Relaxed structures: SrSn0.25Ti0.75O3/SrTiO3 on SrTiO3(001)

Each layer is strained to the substrate's lattice, and an alloy is one ordered cell. In a superlattice, the layers' middles were held while the interfaces relaxed.

A superlattice of the two layers (O72Sn3Sr24Ti21), relaxed in r2SCAN:
120
Lattice="5.524 0 0 0 5.524 0 0.0002 -0.0015 47.2778" pbc="T T T"
O 1.174 1.654 -0.001
O 1.657 4.347 0.002
Sn 5.522 5.52 0.031
O 3.863 1.169 0.078
Ti 2.766 2.757 0.051
O 4.351 3.861 0.081
O 2.721 2.76 2.035
O 0.042 0 2.072
Sr 0.004 2.749 2.076
Sr 2.759 5.51 2.076
O 1.468 1.291 4.021
O 4.225 1.461 3.984
Ti 2.758 2.753 4.005
O 1.295 4.051 4.019
O 4.058 4.221 3.983
Ti 0.001 5.516 3.998
Sr 5.521 2.756 5.926
Sr 2.764 5.518 5.926
O 5.508 5.521 5.93
O 2.775 2.761 5.971
Sn 0 -0.001 7.966
O 3.862 1.168 7.967
O 1.169 1.661 7.964
Ti 2.762 2.761 7.966
O 4.355 3.862 7.968
O 1.662 4.355 7.964
O 0.002 -0.001 10.011
Sr 0 2.761 10.015
O 2.76 2.761 9.973
Sr 2.762 5.523 10.015
Ti 0 -0.001 11.949
O 4.232 1.471 11.947
Ti 2.762 2.761 11.949
O 4.053 4.231 11.947
O 1.472 1.291 11.951
O 1.292 4.052 11.95
Sr 2.762 -0.001 13.882
Sr 0 2.761 13.882
O 2.764 2.761 13.925
O 5.522 5.523 13.887
Sn 0.001 0 15.942
O 3.861 1.17 15.942
O 1.168 1.665 15.921
Ti 2.758 2.762 15.92
O 4.355 3.86 15.942
O 1.666 4.356 15.922
O 2.735 2.762 17.946
O 0.03 0 17.984
Sr 2.76 0.001 17.995
Sr 0.003 2.763 17.995
Ti 5.523 0.001 19.948
O 4.228 1.47 19.9
Ti 2.766 2.763 19.893
O 4.053 4.23 19.9
O 1.467 1.298 19.957
O 1.296 4.057 19.956
Sr 2.764 0.001 21.888
O 5.469 -0.001 21.878
Sr 0 2.763 21.888
O 2.817 2.761 21.887
O 1.307 1.452 23.792
Ti 2.762 2.761 23.822
O 1.452 4.216 23.792
Ti 0.006 0 23.857
O 4.073 1.309 23.889
O 4.215 4.073 23.889
O 0.084 -0.001 25.795
Sr 0.002 2.76 25.798
O 2.678 2.761 25.799
Sr 2.763 5.521 25.798
O 4.188 1.423 27.683
Ti 2.766 2.758 27.745
O 4.099 4.187 27.684
O 1.424 1.334 27.823
O 1.336 4.098 27.823
Ti 5.521 5.52 27.761
O 5.412 0 29.709
Sr 0.003 2.755 29.708
O 2.874 2.762 29.71
Sr 2.759 5.517 29.708
O 1.38 1.381 31.576
O 1.382 4.143 31.576
Ti 0 -0.001 31.665
Ti 2.762 2.761 31.665
O 4.142 1.378 31.753
O 4.144 4.14 31.753
O 0.124 -0.001 33.616
O 2.638 2.761 33.616
Sr 5.522 2.76 33.616
Sr 2.765 5.522 33.616
O 4.142 1.378 35.48
O 4.144 4.14 35.48
Ti 0 -0.001 35.568
Ti 2.762 2.761 35.568
O 1.38 1.381 35.656
O 1.382 4.143 35.656
Sr 2.76 -0.001 37.52
Sr 0.003 2.761 37.52
O 2.886 2.76 37.52
O 5.4 5.522 37.52
O 1.355 1.404 39.384
O 1.405 4.168 39.384
Ti 5.521 0 39.452
O 4.119 1.354 39.542
Ti 2.765 2.762 39.473
O 4.17 4.118 39.542
O 0.099 -0.001 41.409
Sr 2.761 0.002 41.401
Sr 0.002 2.765 41.401
O 2.664 2.761 41.406
Ti 0.003 0.001 43.333
O 4.207 1.445 43.289
O 4.08 4.204 43.289
O 1.448 1.316 43.406
Ti 2.759 2.763 43.378
O 1.319 4.077 43.406
Sr 2.765 0.003 45.268
O 2.83 2.758 45.32
Sr 5.519 2.765 45.268
O 5.447 5.52 45.278
